Relaxed structures: F-43m CdS(110) on F-43m BeTe(110)

1 cell of CdS(110) on 1 of BeTe(110), with [1-10] along [1-10]; the film is strained by −3.7% and −3.7% in the plane and +4.2% along its normal. The learned potential PET-MAD placed the film on the substrate, for up to three pairs of terminations. DFT then relaxed up to 6 Å on each side of the interface, with the rest of the substrate held and the rest of the film rigid, and the same atoms of each slab alone.

The interface (10 Be, 11 Cd, 11 S and 10 Te atoms), relaxed in r2SCAN+rVV10:
42
Lattice="3.9915 0 0 0 5.6448 0 0 0 56" pbc="T T F"
Te 0.005 1.301 7.109
Be 2.001 2.413 7.75
Be 0.002 0.013 9.191
Te 1.998 4.237 9.274
Te 0.002 1.399 11.238
Be 1.998 2.812 11.264
Be 0 0 13.234
Te 1.996 4.234 13.234
Te 0 1.411 15.23
Be 1.996 2.822 15.23
Be 0 0 17.226
Te 1.996 4.234 17.226
Te 0 1.411 19.221
Be 1.996 2.822 19.221
Be 0 0.005 21.225
Te 1.996 4.241 21.192
Te 3.991 1.417 23.235
Be 1.996 2.817 23.154
Te 1.996 4.263 25.091
Be 0 0.002 25.279
S 3.99 0.963 27.115
Cd 1.995 2.499 27.198
Cd 3.989 5.279 29.276
S 1.993 3.765 29.371
S 3.988 0.925 31.454
Cd 1.992 2.442 31.5
S 1.993 3.771 33.626
Cd 3.989 5.292 33.627
S 3.989 0.949 35.785
Cd 1.994 2.47 35.786
S 1.993 3.771 37.943
Cd 3.989 5.292 37.944
S 3.989 0.949 40.102
Cd 1.994 2.47 40.103
S 1.993 3.771 42.26
Cd 3.989 5.292 42.261
S 3.99 0.903 44.449
Cd 1.994 2.425 44.363
S 1.994 3.778 46.489
Cd 3.99 5.296 46.69
Cd 1.994 2.039 48.225
S 3.99 0.809 48.909

The strained slab of F-43m CdS(110) alone (11 Cd and 11 S atoms), relaxed in r2SCAN+rVV10:
22
Lattice="3.9915 0 0 0 5.6448 0 0 0 35.84" pbc="T T F"
S 3.988 0.812 6.956
Cd 1.992 2.044 7.638
Cd 3.988 5.301 9.173
S 1.992 3.783 9.375
S 3.99 0.909 11.411
Cd 1.994 2.43 11.498
S 1.994 3.78 13.602
Cd 3.99 5.301 13.603
S 3.99 0.958 15.76
Cd 1.995 2.479 15.761
S 1.994 3.78 17.919
Cd 3.99 5.301 17.92
S 3.99 0.958 20.077
Cd 1.995 2.479 20.078
S 1.994 3.78 22.236
Cd 3.99 5.301 22.237
Cd 1.995 2.433 24.338
S 3.991 0.912 24.425
S 1.995 3.787 26.465
Cd 3.991 5.305 26.666
Cd 1.996 2.048 28.201
S 0 0.818 28.884
